Relaxed structures from a DFT study of Ti on Si's site at the 30° Shockley partial in Si (Fd-3m)

They can include metastable forms and reference structures, such as a clean host or a free molecule. Learned potentials proposed many of the starting structures, and made any amorphous part.

The defect in the dipole's cell (Si575Ti), relaxed in r2SCAN:
576
Lattice="20.5541 -18.8822 0.9265 19.5229 18.8822 -0.7957 0 0 15.3992" pbc="T T T"
Si 11.991 9.037 -0.317
Si 25.384 6.668 -0.167
Si 25.364 9.014 -0.181
Si 14.23 9.821 -0.2
Si 27.582 9.783 -0.24
Si 14.255 12.192 -0.179
Si 16.543 3.533 -0.082
Si 23.201 3.53 -0.072
Si 16.495 5.891 -0.149
Si 23.171 5.882 -0.12
Si 18.721 6.669 -0.119
Si 18.704 9.026 -0.136
Si 20.929 9.805 -0.131
Si 20.939 12.162 -0.104
Si 23.16 12.944 -0.129
Si 16.5 12.958 -0.115
Si 23.195 15.301 -0.065
Si 20.999 2.74 -0.046
Si 16.559 15.317 -0.043
Si 18.804 16.108 -0.018
Si 12.377 -0.418 0.141
Si 18.908 -0.4 0.084
Si 14.547 0.386 0.069
Si 21.111 0.387 0.065
Si 12.42 -2.787 0.267
Si 25.758 -2.739 0.257
Si 28.089 -6.649 0.405
Si 10.289 -6.051 0.438
Si 10.284 -3.74 0.437
Si 30.322 -5.818 0.508
Si 30.32 -3.421 0.45
Si 8.055 -6.76 0.567
Si 5.881 -2.782 0.673
Si 32.581 -2.663 0.83
Si 5.955 -0.399 0.85
Si 3.792 0.407 0.94
Si 39.557 -0.406 1.065
Si 37.368 0.403 1.114
Si 4.072 2.762 1.16
Si 6.338 3.529 1.242
Si 32.805 -0.299 1.28
Si 33.256 3.619 1.34
Si 6.381 5.896 1.318
Si 31.05 3.018 1.429
Si 33.161 5.95 1.465
Si 8.629 6.653 1.518
Si 10.876 9.852 1.58
Si 9.187 -0.633 1.718
Si 10.949 2.691 1.681
Si 13.134 5.882 1.681
Si 26.516 5.9 1.742
Si 28.755 6.609 1.674
Si 15.354 9.037 1.737
Si 28.707 8.971 1.653
Si 24.326 2.744 1.844
Si 13.17 3.517 1.763
Si 26.515 3.556 1.77
Si 19.838 5.881 1.814
Si 15.363 6.673 1.76
Si 22.057 6.662 1.805
Si 22.037 9.014 1.79
Si 17.588 9.813 1.785
Si 24.255 9.792 1.754
Si 24.256 12.14 1.777
Si 17.606 12.172 1.813
Si 19.837 12.953 1.83
Si 24.471 0.392 1.944
Si 17.671 2.743 1.866
Si 19.887 3.526 1.872
Si 19.889 15.311 1.9
Si 22.115 16.105 1.883
Si 15.591 -0.405 2.043
Si 22.267 -0.4 1.981
Si 28.838 -0.327 1.976
Si 11.244 0.363 2.037
Si 17.795 0.389 2.006
Si 17.979 -16.111 2.086
Si 20.204 -15.317 2.073
Si 20.249 -12.959 2.145
Si 20.174 -3.536 2.114
Si 15.72 -2.761 2.129
Si 22.391 -2.753 2.121
Si 15.843 -12.151 2.19
Si 22.478 -12.176 2.164
Si 15.83 -9.807 2.224
Si 22.493 -9.815 2.195
Si 18.044 -9.024 2.189
Si 24.725 -9.033 2.244
Si 18.016 -6.673 2.178
Si 24.713 -6.669 2.224
Si 13.567 -5.921 2.242
Si 20.233 -5.889 2.17
Si 13.524 -3.565 2.193
Si 26.905 -3.507 2.225
Si 26.945 -5.874 2.302
Si 9.171 -2.894 2.328
Si 29.13 -2.668 2.312
Si 30.879 0.738 2.27
Si 29.202 -9.845 2.403
Si 11.386 -9.094 2.35
Si 11.374 -6.752 2.372
Si 31.448 -6.644 2.464
Si 6.947 -5.973 2.503
Si 6.964 -3.632 2.547
Si 33.693 -5.878 2.658
Si 33.733 -3.504 2.732
Si 7.259 0.36 2.697
Si 36.011 -2.764 2.814
Si 2.72 -0.408 2.858
Si 0.531 0.4 2.909
Si 36.291 -0.411 3.031
Si 34.129 0.406 3.122
Si 7.481 2.703 3.149
Si 34.211 2.775 3.284
Si 31.986 6.628 3.406
Ti 29.848 3.009 3.524
Si 9.749 3.433 3.537
Si 29.839 5.631 3.534
Si 9.754 5.827 3.477
Si 11.992 9.038 3.532
Si 11.987 6.654 3.578
Si 14.228 9.827 3.648
Si 27.594 9.775 3.583
Si 14.312 2.734 3.729
Si 16.49 5.886 3.701
Si 23.179 5.88 3.728
Si 18.717 6.666 3.73
Si 25.393 6.662 3.678
Si 18.704 9.024 3.712
Si 25.371 9.011 3.666
Si 20.929 9.806 3.717
Si 14.248 12.199 3.669
Si 20.945 12.163 3.743
Si 23.169 12.946 3.716
Si 16.494 12.961 3.739
Si 21.018 2.74 3.805
Si 27.42 2.794 3.783
Si 16.536 3.527 3.769
Si 23.226 3.527 3.782
Si 16.546 15.32 3.815
Si 23.217 15.304 3.779
Si 18.789 16.108 3.837
Si 18.948 -0.4 3.922
Si 25.5 -0.41 3.922
Si 14.434 0.383 3.95
Si 21.152 0.387 3.903
Si 27.654 0.429 3.857
Si 21.287 -16.114 3.991
Si 16.898 -15.308 4.038
Si 23.527 -15.321 4.018
Si 19.049 -2.755 4.029
Si 12.223 -0.436 4.046
Si 16.926 -12.952 4.104
Si 23.582 -12.961 4.093
Si 19.145 -12.171 4.08
Si 19.149 -9.815 4.111
Si 21.372 -9.034 4.117
Si 21.349 -6.678 4.104
Si 16.894 -5.906 4.104
Si 23.573 -5.899 4.133
Si 16.841 -3.55 4.053
Si 23.515 -3.545 4.07
Si 12.413 -2.784 4.122
Si 25.733 -2.751 4.114
Si 25.823 -12.184 4.16
Si 12.495 -9.905 4.235
Si 25.847 -9.816 4.183
Si 14.698 -9.063 4.159
Si 14.684 -6.707 4.153
Si 28.086 -9.032 4.3
Si 28.093 -6.65 4.254
Si 10.245 -5.932 4.29
Si 10.225 -3.569 4.298
Si 30.34 -3.435 4.292
Si 8.051 -6.755 4.406
Si 30.33 -5.827 4.352
Si 5.922 -2.801 4.513
Si 6.135 -0.437 4.636
Si 32.616 -2.7 4.658
Si 3.929 0.389 4.742
Si 30.909 0.705 4.786
Si 32.962 -0.356 5.009
Si 39.494 -0.406 4.952
Si 37.302 0.401 5.017
Si 4.091 2.754 4.999
Si 6.352 3.519 5.074
Si 33.184 3.63 5.247
Si 6.39 5.889 5.159
Si 33.146 5.961 5.312
Si 28.741 6.607 5.43
Si 8.633 6.65 5.363
Si 10.875 9.851 5.43
Si 10.922 2.678 5.545
Si 13.125 5.872 5.534
Si 28.701 8.967 5.479
Si 31.008 2.932 5.627
Si 13.155 3.502 5.617
Si 26.504 5.903 5.607
Si 15.357 6.667 5.609
Si 15.352 9.032 5.583
Si 22.036 9.014 5.638
Si 17.587 9.808 5.633
Si 24.254 9.789 5.6
Si 24.251 12.138 5.628
Si 28.965 -0.327 5.704
Si 17.675 2.744 5.711
Si 19.89 3.527 5.719
Si 26.443 3.563 5.726
Si 19.839 5.882 5.661
Si 22.057 6.661 5.651
Si 17.61 12.168 5.658
Si 19.841 12.952 5.675
Si 19.896 15.309 5.741
Si 22.125 16.105 5.722
Si 15.626 -0.406 5.847
Si 17.821 0.39 5.827
Si 24.426 0.39 5.845
Si 24.274 2.741 5.753
Si 17.967 -16.113 5.948
Si 20.194 -15.316 5.929
Si 22.233 -0.407 5.862
Si 20.244 -12.958 5.999
Si 15.835 -12.155 6.046
Si 22.473 -12.172 6.018
Si 22.491 -9.812 6.046
Si 18.04 -9.027 6.04
Si 18.012 -6.676 6.032
Si 20.228 -5.894 6.022
Si 13.53 -3.57 6.038
Si 20.168 -3.54 5.968
Si 15.725 -2.762 5.969
Si 22.382 -2.758 5.976
Si 11.088 0.344 5.986
Si 15.825 -9.809 6.075
Si 24.725 -9.029 6.096
Si 24.717 -6.665 6.073
Si 13.57 -5.926 6.08
Si 26.952 -5.87 6.15
Si 26.917 -3.5 6.07
Si 29.153 -2.667 6.139
Si 11.384 -9.104 6.158
Si 11.377 -6.762 6.164
Si 29.203 -9.847 6.251
Si 31.445 -6.646 6.318
Si 6.941 -5.976 6.349
Si 9.144 -2.884 6.303
Si 6.946 -3.637 6.422
Si 33.689 -5.882 6.515
Si 33.728 -3.51 6.597
Si 7.094 0.389 6.649
Si 35.995 -2.758 6.674
Si 2.781 -0.407 6.653
Si 0.589 0.399 6.717
Si 36.151 -0.394 6.926
Si 9.142 -0.63 6.958
Si 33.944 0.434 7.031
Si 7.453 2.721 7.018
Si 34.192 2.787 7.159
Si 9.747 5.832 7.33
Si 32.029 6.709 7.267
Si 9.734 3.442 7.391
Si 29.818 5.925 7.393
Si 11.984 6.654 7.429
Si 11.992 9.036 7.381
Si 27.58 9.782 7.409
Si 29.812 3.579 7.502
Si 25.378 6.672 7.53
Si 25.362 9.016 7.519
Si 14.231 9.819 7.496
Si 14.256 12.189 7.515
Si 14.326 2.735 7.575
Si 27.632 2.764 7.589
Si 16.543 3.534 7.617
Si 16.494 5.892 7.55
Si 23.166 5.883 7.581
Si 18.72 6.669 7.579
Si 18.704 9.026 7.562
Si 20.929 9.805 7.567
Si 20.939 12.162 7.594
Si 23.16 12.944 7.567
Si 16.501 12.957 7.583
Si 23.195 15.3 7.632
Si 25.62 -0.394 7.742
Si 27.83 0.424 7.652
Si 20.982 2.738 7.672
Si 23.178 3.531 7.661
Si 16.561 15.316 7.655
Si 18.804 16.107 7.681
Si 21.3 -16.115 7.833
Si 12.377 -0.418 7.839
Si 18.905 -0.401 7.785
Si 14.547 0.386 7.768
Si 21.107 0.385 7.769
Si 16.89 -15.314 7.9
Si 23.539 -15.324 7.858
Si 23.588 -12.964 7.936
Si 19.14 -12.172 7.933
Si 16.835 -3.542 7.905
Si 23.527 -3.535 7.917
Si 19.042 -2.754 7.881
Si 16.919 -12.958 7.958
Si 25.83 -12.192 8.004
Si 19.149 -9.816 7.961
Si 25.849 -9.822 8.03
Si 14.706 -9.039 8.01
Si 21.373 -9.031 7.968
Si 14.68 -6.69 8.006
Si 21.354 -6.674 7.953
Si 16.89 -5.896 7.956
Si 23.58 -5.892 7.982
Si 12.42 -2.788 7.963
Si 25.752 -2.743 7.959
Si 12.493 -9.828 8.087
Si 28.086 -9.036 8.149
Si 28.089 -6.654 8.104
Si 10.289 -6.053 8.126
Si 10.284 -3.742 8.131
Si 30.327 -3.431 8.146
Si 8.054 -6.76 8.241
Si 30.323 -5.825 8.204
Si 5.881 -2.782 8.367
Si 32.6 -2.706 8.526
Si 5.956 -0.4 8.546
Si 3.793 0.406 8.637
Si 39.555 -0.407 8.762
Si 37.365 0.4 8.812
Si 4.077 2.761 8.856
Si 6.341 3.528 8.939
Si 32.822 -0.366 8.972
Si 6.382 5.894 9.017
Si 33.121 3.613 9.115
Si 33.138 5.949 9.172
Si 8.629 6.651 9.217
Si 28.693 6.729 9.314
Si 28.683 9.06 9.332
Si 10.876 9.848 9.279
Si 9.187 -0.635 9.414
Si 10.948 2.691 9.379
Si 30.916 2.875 9.399
Si 13.133 5.883 9.381
Si 26.499 5.901 9.445
Si 15.353 9.039 9.437
Si 13.169 3.518 9.462
Si 26.528 3.548 9.514
Si 19.836 5.883 9.515
Si 15.363 6.675 9.46
Si 22.054 6.666 9.506
Si 22.035 9.018 9.49
Si 17.588 9.813 9.484
Si 24.253 9.798 9.452
Si 24.255 12.145 9.475
Si 17.606 12.172 9.512
Si 19.838 12.953 9.529
Si 17.662 2.745 9.571
Si 24.331 2.747 9.568
Si 19.873 3.528 9.583
Si 19.89 15.31 9.599
Si 22.117 16.103 9.582
Si 15.591 -0.402 9.743
Si 22.265 -0.4 9.684
Si 28.824 -0.373 9.652
Si 11.244 0.363 9.735
Si 17.795 0.391 9.708
Si 24.468 0.394 9.651
Si 17.988 -16.116 9.792
Si 20.21 -15.319 9.775
Si 20.25 -12.961 9.845
Si 20.174 -3.536 9.814
Si 15.721 -2.756 9.828
Si 22.391 -2.752 9.821
Si 15.828 -12.158 9.897
Si 22.478 -12.177 9.864
Si 15.824 -9.809 9.924
Si 22.491 -9.818 9.895
Si 18.04 -9.027 9.889
Si 24.723 -9.038 9.943
Si 18.015 -6.674 9.878
Si 24.709 -6.676 9.923
Si 13.569 -5.911 9.94
Si 20.232 -5.89 9.869
Si 13.525 -3.558 9.891
Si 26.9 -3.523 9.923
Si 11.387 -9.07 10.042
Si 26.94 -5.886 10.002
Si 9.172 -2.896 10.023
Si 29.123 -2.699 10.004
Si 30.89 0.608 9.963
Si 29.203 -9.847 10.102
Si 11.375 -6.733 10.067
Si 31.45 -6.65 10.163
Si 6.948 -5.975 10.188
Si 6.964 -3.634 10.239
Si 33.699 -5.896 10.36
Si 33.746 -3.533 10.433
Si 7.259 0.357 10.396
Si 36.015 -2.77 10.514
Si 2.722 -0.41 10.556
Si 0.533 0.398 10.606
Si 36.295 -0.416 10.731
Si 34.132 0.39 10.818
Si 7.481 2.701 10.849
Si 34.215 2.77 10.983
Si 32.031 6.719 11.115
Si 9.749 3.432 11.236
Si 29.786 3.731 11.244
Si 9.754 5.826 11.177
Si 29.789 6.036 11.242
Si 11.991 9.038 11.234
Si 11.987 6.655 11.279
Si 27.578 9.814 11.285
Si 14.307 2.736 11.431
Si 27.65 2.775 11.43
Si 16.488 5.889 11.402
Si 23.176 5.885 11.429
Si 18.716 6.669 11.431
Si 25.388 6.675 11.379
Si 18.704 9.026 11.413
Si 25.365 9.024 11.368
Si 14.228 9.825 11.352
Si 20.929 9.808 11.418
Si 14.249 12.197 11.378
Si 20.946 12.165 11.443
Si 23.17 12.948 11.417
Si 16.495 12.959 11.44
Si 21.015 2.743 11.51
Si 16.528 3.529 11.472
Si 23.222 3.531 11.489
Si 16.549 15.317 11.515
Si 23.218 15.305 11.479
Si 18.791 16.106 11.538
Si 18.951 -0.395 11.623
Si 25.522 -0.394 11.621
Si 14.433 0.385 11.65
Si 21.155 0.39 11.607
Si 27.695 0.408 11.551
Si 21.303 -16.117 11.684
Si 16.9 -15.31 11.731
Si 23.539 -15.323 11.715
Si 19.053 -2.749 11.729
Si 12.222 -0.433 11.746
Si 16.928 -12.955 11.802
Si 23.586 -12.962 11.791
Si 19.147 -12.17 11.778
Si 19.15 -9.814 11.81
Si 21.373 -9.032 11.816
Si 21.351 -6.675 11.803
Si 16.903 -5.893 11.804
Si 23.576 -5.895 11.832
Si 16.846 -3.541 11.753
Si 23.523 -3.539 11.768
Si 12.413 -2.779 11.822
Si 25.742 -2.742 11.81
Si 25.826 -12.186 11.859
Si 12.51 -9.834 11.938
Si 25.848 -9.817 11.882
Si 14.715 -9.03 11.859
Si 14.693 -6.682 11.853
Si 28.087 -9.035 11.999
Si 28.093 -6.654 11.953
Si 10.245 -5.923 11.99
Si 10.225 -3.562 11.998
Si 30.344 -3.443 11.991
Si 8.043 -6.727 12.107
Si 30.331 -5.832 12.05
Si 5.925 -2.808 12.213
Si 6.137 -0.442 12.335
Si 32.63 -2.725 12.353
Si 3.931 0.386 12.442
Si 30.938 0.604 12.413
Si 32.995 -0.396 12.718
Si 39.5 -0.408 12.652
Si 37.31 0.398 12.713
Si 4.094 2.751 12.7
Si 6.354 3.518 12.775
Si 33.149 3.621 12.923
Si 6.39 5.888 12.859
Si 30.949 2.862 13.023
Si 33.149 5.955 13.012
Si 8.634 6.65 13.063
Si 10.875 9.853 13.132
Si 10.919 2.678 13.246
Si 13.124 5.872 13.235
Si 28.694 6.732 13.201
Si 28.686 9.062 13.203
Si 13.152 3.503 13.319
Si 26.499 5.903 13.3
Si 15.356 6.667 13.311
Si 15.352 9.032 13.287
Si 22.036 9.016 13.339
Si 17.587 9.809 13.334
Si 24.253 9.795 13.304
Si 24.25 12.141 13.331
Si 28.989 -0.35 13.401
Si 17.671 2.746 13.41
Si 24.337 2.749 13.42
Si 19.884 3.529 13.418
Si 26.536 3.55 13.353
Si 19.84 5.884 13.361
Si 22.058 6.664 13.353
Si 17.61 12.168 13.36
Si 19.842 12.952 13.376
Si 19.897 15.309 13.443
Si 22.126 16.105 13.423
Si 15.627 -0.403 13.547
Si 17.821 0.393 13.527
Si 24.444 0.395 13.543
Si 17.998 -16.117 13.624
Si 20.216 -15.316 13.618
Si 22.246 -0.4 13.562
Si 20.25 -12.958 13.695
Si 15.836 -12.153 13.739
Si 22.477 -12.171 13.716
Si 22.493 -9.811 13.745
Si 18.043 -9.024 13.74
Si 18.015 -6.672 13.732
Si 20.232 -5.889 13.722
Si 13.532 -3.561 13.74
Si 20.174 -3.535 13.667
Si 15.728 -2.757 13.67
Si 22.389 -2.752 13.675
Si 11.087 0.343 13.687
Si 15.828 -9.806 13.774
Si 24.725 -9.03 13.794
Si 24.717 -6.666 13.772
Si 13.575 -5.913 13.783
Si 26.95 -5.873 13.848
Si 26.916 -3.506 13.767
Si 29.15 -2.682 13.837
Si 11.39 -9.074 13.871
Si 11.38 -6.738 13.87
Si 29.204 -9.847 13.952
Si 31.444 -6.643 14.021
Si 9.145 -2.884 14.006
Si 6.942 -5.978 14.065
Si 6.946 -3.638 14.13
Si 33.687 -5.877 14.224
Si 33.724 -3.503 14.308
Si 35.996 -2.76 14.375
Si 2.783 -0.408 14.354
Si 0.591 0.399 14.417
Si 7.093 0.387 14.351
Si 36.165 -0.398 14.629
Si 9.142 -0.631 14.662
Si 33.964 0.435 14.724
Si 7.451 2.72 14.72
Si 34.249 2.783 14.786
Si 29.844 3.565 14.966
Si 9.746 5.832 15.031
Si 32.038 6.707 14.962
Si 9.732 3.442 15.094
Si 29.829 5.915 15.073
Si 11.983 6.655 15.13
Si 27.858 0.43 15.346
Si 14.325 2.735 15.276
Si 27.669 2.769 15.265
Si 25.642 -0.389 15.441
Si 21.301 -16.115 15.533
Si 16.928 -15.31 15.56
Si 23.54 -15.324 15.558
Si 16.929 -12.954 15.648
Si 23.589 -12.963 15.636
Si 19.148 -12.168 15.628
Si 16.837 -3.541 15.604
Si 23.532 -3.531 15.617
Si 19.044 -2.752 15.58
Si 25.83 -12.191 15.704
Si 19.153 -9.812 15.66
Si 25.849 -9.82 15.73
Si 14.709 -9.038 15.71
Si 21.376 -9.028 15.667
Si 14.682 -6.689 15.706
Si 21.358 -6.671 15.652
Si 16.892 -5.894 15.655
Si 23.584 -5.888 15.681
Si 12.497 -9.83 15.791
Si 28.086 -9.033 15.849
